Relaxed surfaces of Ba2IrO3 (Immm)

Miller indices refer to the conventional cell with roughly a = 3.9 Å, b = 4.1 Å, c = 13.6 Å. A slab's termination, or an adsorbate's site, needn't be the most stable one. Unless it was free, the lattice is the bulk crystal's, which may come from another functional.

A (001) slab (4 Ba, 2 Ir and 6 O atoms), relaxed in RPBE:
12
Lattice="3.9358 0 0 0 4.1023 0 0 0 26.8527" pbc="T T F"
O 0 0 7.905
Ba 1.968 2.051 8.021
Ir 0 0 10.009
O 1.968 0 10
Ba 1.968 2.051 12.015
O 0 0 12.145
O 1.968 2.051 14.708
Ba 0 0 14.838
Ir 1.968 2.051 16.843
O 0 2.051 16.853
Ba 0 0 18.832
O 1.968 2.051 18.948

A (001) slab with H added as an adsorbate (8 Ba, 1 H, 4 Ir and 12 O atoms), relaxed in RPBE with the first 16 atoms held:
25
Lattice="3.9358 4.1023 0 -3.9358 4.1023 0 0 0 26.8527" pbc="T T F"
O 0 0 6.655
O 0 4.102 6.655
Ba -1.968 2.051 6.771
Ba 1.968 2.051 6.771
O -1.968 4.102 8.75
O 1.968 4.102 8.75
Ir 0 0 8.759
Ir 0 4.102 8.759
Ba -1.968 2.051 10.765
Ba 1.968 2.051 10.765
O 0 0 10.895
O 0 4.102 10.895
O -1.968 2.051 13.458
O 1.968 2.051 13.458
Ba 0 0 13.588
Ba 0 4.102 13.588
Ir 1.967 2.051 15.504
Ir -1.967 2.051 15.632
O 0.002 2.051 15.749
O -0.001 6.153 15.743
O -1.968 2.051 17.735
Ba -3.933 4.1 17.661
Ba 0.002 4.105 17.661
O -1.956 6.153 18.757
H -1.963 6.153 19.733

A (001) slab with OH added as an adsorbate (8 Ba, 1 H, 4 Ir and 13 O atoms), relaxed in RPBE with the first 16 atoms held:
26
Lattice="3.9358 4.1023 0 -3.9358 4.1023 0 0 0 26.8527" pbc="T T F"
O 0 0 6.655
O 0 4.102 6.655
Ba -1.968 2.051 6.771
Ba 1.968 2.051 6.771
O -1.968 4.102 8.75
O 1.968 4.102 8.75
Ir 0 0 8.759
Ir 0 4.102 8.759
Ba -1.968 2.051 10.765
Ba 1.968 2.051 10.765
O 0 0 10.895
O 0 4.102 10.895
O -1.968 2.051 13.458
O 1.968 2.051 13.458
Ba 0 0 13.588
Ba 0 4.102 13.588
Ir -1.968 2.079 15.592
O 0 2.053 15.581
Ir -1.968 6.13 15.596
O 0 6.155 15.581
O -1.968 2.179 17.582
O -1.968 6.038 17.593
Ba 0.118 4.11 17.978
Ba 3.823 4.11 17.976
O 1.971 4.219 19.829
H 1.972 3.831 20.716

A (001) slab with OH added as an adsorbate (8 Ba, 1 H, 4 Ir and 13 O atoms), relaxed in RPBE with the first 16 atoms held:
26
Lattice="3.9358 4.1023 0 -3.9358 4.1023 0 0 0 26.8527" pbc="T T F"
O 0 0 6.655
O 0 4.102 6.655
Ba -1.968 2.051 6.771
Ba 1.968 2.051 6.771
O -1.968 4.102 8.75
O 1.968 4.102 8.75
Ir 0 0 8.759
Ir 0 4.102 8.759
Ba -1.968 2.051 10.765
Ba 1.968 2.051 10.765
O 0 0 10.895
O 0 4.102 10.895
O -1.968 2.051 13.458
O 1.968 2.051 13.458
Ba 0 0 13.588
Ba 0 4.102 13.588
Ir -1.968 2.051 15.593
O 0 2.083 15.577
Ir 1.968 2.051 15.593
O 0 6.122 15.577
O -1.968 2.051 17.592
O 1.968 2.051 17.592
Ba 0 4.102 17.908
Ba 0 0 18.012
O 0 0 20.315
H 0 0 21.281

A (001) slab (8 Ba, 4 Ir and 12 O atoms), relaxed in RPBE with the first 16 atoms held:
24
Lattice="3.9358 4.1023 0 -3.9358 4.1023 0 0 0 26.8527" pbc="T T F"
O 0 0 6.655
O 0 4.102 6.655
Ba -1.968 2.051 6.771
Ba 1.968 2.051 6.771
O -1.968 4.102 8.75
O 1.968 4.102 8.75
Ir 0 0 8.759
Ir 0 4.102 8.759
Ba -1.968 2.051 10.765
Ba 1.968 2.051 10.765
O 0 0 10.895
O 0 4.102 10.895
O -1.968 2.051 13.458
O 1.968 2.051 13.458
Ba 0 0 13.588
Ba 0 4.102 13.588
Ir -1.968 2.051 15.595
O 0 2.051 15.604
Ir 1.968 2.051 15.595
O 0 6.154 15.604
Ba 0.001 0 17.583
Ba 0.001 4.103 17.583
O 1.968 2.052 17.698
O 1.968 6.153 17.698

A (001) slab with C added as an adsorbate (8 Ba, 1 C, 4 Ir and 12 O atoms), relaxed in RPBE with the first 16 atoms held:
25
Lattice="3.9358 4.1023 0 -3.9358 4.1023 0 0 0 26.8527" pbc="T T F"
O 0 0 6.655
O 0 4.102 6.655
Ba -1.968 2.051 6.771
Ba 1.968 2.051 6.771
O -1.968 4.102 8.75
O 1.968 4.102 8.75
Ir 0 0 8.759
Ir 0 4.102 8.759
Ba -1.968 2.051 10.765
Ba 1.968 2.051 10.765
O 0 0 10.895
O 0 4.102 10.895
O -1.968 2.051 13.458
O 1.968 2.051 13.458
Ba 0 0 13.588
Ba 0 4.102 13.588
Ir -1.968 2.051 15.6
O 0 2.079 15.598
Ir 1.968 2.051 15.6
O 0 6.126 15.598
O -1.968 2.051 17.634
O 1.968 2.051 17.634
Ba 0 0 17.796
Ba 0 4.102 17.83
C 0 0 20.653

A (001) slab with C added as an adsorbate (8 Ba, 1 C, 4 Ir and 12 O atoms), relaxed in RPBE with the first 16 atoms held:
25
Lattice="3.9358 4.1023 0 -3.9358 4.1023 0 0 0 26.8527" pbc="T T F"
O 0 0 6.655
O 0 4.102 6.655
Ba -1.968 2.051 6.771
Ba 1.968 2.051 6.771
O -1.968 4.102 8.75
O 1.968 4.102 8.75
Ir 0 0 8.759
Ir 0 4.102 8.759
Ba -1.968 2.051 10.765
Ba 1.968 2.051 10.765
O 0 0 10.895
O 0 4.102 10.895
O -1.968 2.051 13.458
O 1.968 2.051 13.458
Ba 0 0 13.588
Ba 0 4.102 13.588
Ir 1.942 6.157 15.487
O -0.017 2.052 15.648
Ir 1.953 2.056 15.574
O -0.028 6.154 15.563
O 1.846 6.159 17.535
Ba 0.021 0.027 17.652
O 1.976 2.065 17.662
Ba 0.023 4.081 17.651
C -1.728 2.054 18.773

A (110) slab (20 Ba, 10 Ir and 30 O atoms), relaxed in r2SCAN:
60
Lattice="7.2594 0 0 -2.9512 10.3218 0 0 0 29.7731" pbc="T T F"
O 2.529 6.095 8.292
Ir 0.865 1.999 8.819
Ba 5.258 0.359 9.224
O 2.61 1.407 9.187
O -0.784 2.803 9.2
Ba -1.253 9.117 9.245
Ba 3.776 4.165 9.282
Ba 0.254 5.591 9.3
Ir 3.109 7.461 9.419
O 5.003 6.615 9.475
O 1.186 8.25 9.453
O 3.685 8.845 10.683
O 1.616 3.847 10.796
O 5.223 0.617 11.937
Ba 2.749 1.65 12.005
Ba -0.761 3.12 12.012
O -1.133 9.307 12.022
Ir 4.205 10.108 12.015
O 4.029 4.192 12.07
O 0.181 5.784 12.13
Ba 1.316 8.282 12.141
Ir 2.121 5.047 12.183
Ba 4.958 6.765 12.15
O 0.421 1.029 13.397
O 2.632 6.302 13.623
O 2.889 1.483 14.777
Ir 0.951 2.275 14.784
O 6.298 3.091 14.777
Ba 5.339 0.488 14.854
Ba 3.859 4.135 14.857
Ba 0.231 5.665 14.917
Ba -1.249 9.311 14.919
O 5.052 6.709 14.996
Ir 3.139 7.524 14.989
O 1.201 8.317 14.996
O 1.459 3.498 16.15
O 3.669 8.771 16.376
Ba 2.774 1.517 17.632
Ba -0.867 3.035 17.623
O 3.909 4.015 17.643
Ir 1.969 4.753 17.59
O 0.061 5.608 17.703
O 5.223 0.492 17.751
Ba 4.851 6.68 17.761
Ba 1.341 8.15 17.768
O -1.133 9.183 17.836
Ir 4.194 10.013 17.758
O 2.474 5.953 18.977
O 0.405 0.955 19.09
O 2.905 1.55 20.32
O 6.347 3.184 20.298
Ir 0.981 2.338 20.354
Ba 5.343 0.683 20.528
Ba 3.837 4.209 20.473
Ba 0.314 5.635 20.491
Ba -1.167 9.44 20.549
O 4.874 6.996 20.573
O 1.48 8.392 20.586
Ir 3.225 7.801 20.954
O 1.561 3.705 21.481

A (110) slab (10 Ba, 5 Ir and 15 O atoms), relaxed in r2SCAN with the first 12 atoms held:
30
Lattice="5.5924 0 0 -2.7962 6.6993 0 0 0 28.3758" pbc="T T F"
O 1.54 0 12.092
Ir 0.189 0 13.489
Ba 2.985 1.96 13.489
O 0.189 2.087 13.489
O 2.985 4.613 13.489
Ba 0.189 4.739 13.489
O 4.43 0 14.887
Ir 3.079 0 16.284
Ba 0.283 1.96 16.284
O 3.079 2.087 16.284
O 0.283 4.613 16.284
Ba 3.079 4.739 16.284
Ir 0.74 0 7.477
O 0.641 1.866 7.845
O 3.437 4.834 7.845
Ba 3.334 1.899 7.89
Ba 0.538 4.8 7.89
O 4.309 0 9.355
O 2.987 2.089 10.605
O 0.191 4.611 10.605
Ir 2.932 0 10.691
Ba 0.221 1.909 10.668
Ba 3.017 4.791 10.668
O 1.801 0 17.683
O 0.358 2.059 18.947
O 3.154 4.64 18.947
Ir 0.355 0 18.97
Ba 3.13 2.009 19.139
Ba 0.334 4.691 19.139
O 4.484 0 20.081

A (121) slab (24 Ba, 12 Ir and 36 O atoms), relaxed in r2SCAN:
72
Lattice="8.7525 0 0 3.4528 13.517 0 0 0 26.4199" pbc="T T F"
O 11.352 11.316 7.413
Ir 3.853 12.491 7.971
Ba 5.824 1.99 8.532
Ba 3.16 8.97 8.529
O 5.596 4.247 8.581
O 5.247 13.383 8.72
Ba 3.293 4.748 9.022
O 7.892 7.031 9.064
Ba 9.369 11.696 9.187
O 3.325 2.213 9.458
O 9.674 9.12 9.526
Ir 3.333 0.163 9.692
Ir 9.602 7.003 9.723
O 9.544 4.974 10.089
O 6.903 11.669 10.144
Ba 0.76 2.281 10.306
Ba 6.931 9.077 10.294
Ba 6.869 5.119 10.541
O 2.613 7.069 10.479
O 5.044 0.382 10.622
O 4.25 9.266 10.948
O 6.899 2.468 11.042
Ba 4.303 11.903 11.023
Ir 4.283 7.192 11.324
Ir 6.881 0.437 11.406
O 4.212 5.16 11.68
O 10.314 11.848 11.694
Ba 4.262 2.558 12.092
Ba 10.365 9.241 12.128
O 5.978 7.31 12.233
O 8.67 0.584 12.283
Ba 1.585 5.4 12.637
Ba 7.721 12.213 12.642
O 1.609 2.765 12.826
O 7.691 9.522 12.815
Ir 1.643 0.735 13.235
Ir 7.672 7.438 13.185
O 7.705 5.409 13.594
O 5.076 12.169 13.605
Ba 7.73 2.774 13.782
Ba 5.046 9.478 13.778
O 9.397 7.589 14.137
O 3.336 0.864 14.186
Ba 5.052 5.616 14.328
Ba 11.155 12.45 14.292
O 5.102 3.014 14.74
O 11.206 9.843 14.726
Ir 2.433 7.737 15.014
Ir 5.031 0.981 15.096
O 2.415 5.705 15.378
Ba 8.464 9.787 15.397
O 8.517 12.425 15.471
O 4.271 7.792 15.798
O 6.701 1.105 15.941
Ba 2.446 3.055 15.879
Ba 8.554 5.893 16.114
Ba 5.836 12.614 16.126
O 8.523 3.199 16.331
O 5.864 10.022 16.276
Ir 8.465 1.171 16.697
Ir 5.982 8.01 16.728
O 11.846 12.571 16.894
O 5.99 5.961 16.962
Ba 3.398 9.995 17.233
O 1.422 1.143 17.356
Ba 6.021 3.426 17.398
O 7.52 8.308 17.7
O 3.718 3.926 17.839
Ba 3.49 6.184 17.888
Ba 9.607 12.721 17.891
Ir 8.915 9.2 18.449
O 10.167 10.375 19.007

A (211) slab (12 Ba, 6 Ir and 18 O atoms), relaxed in r2SCAN:
36
Lattice="7.2594 0 0 -3.2675 8.3122 0 0 0 25.703" pbc="T T F"
Ba 0.486 2.69 7.842
Ir 5.361 4.695 7.926
O 3.651 4.108 8.056
O 6.961 0.337 8.581
O -0.228 5.2 8.618
Ba 2.404 6.451 9.08
Ba -1.333 7.71 9.654
O 4.439 0.336 10.048
Ir 6.303 1.202 10.197
O 0.971 2.088 10.311
O 4.574 5.55 10.493
Ba 3.479 3.025 10.638
Ba -0.306 4.5 11.371
O 2.133 5.5 11.744
O 5.767 2.047 11.851
Ir 4.018 6.284 12.141
O -1.301 6.999 12.358
Ba 1.154 7.967 12.655
Ba 0.829 1.119 13.048
O 3.284 2.087 13.345
Ir 5.224 2.802 13.562
O 3.476 7.04 13.852
O -0.149 3.586 13.959
Ba 2.289 4.586 14.332
Ba -1.496 6.062 15.065
O 4.669 3.536 15.21
O 1.012 6.998 15.392
Ir 2.94 7.885 15.506
O 0.811 0.439 15.656
Ba 3.316 1.376 16.049
Ba -0.421 2.636 16.623
O 5.549 0.437 17.123
O 2.211 3.886 17.085
O -1.668 4.979 17.647
Ir 3.881 4.392 17.777
Ba 1.497 6.397 17.862
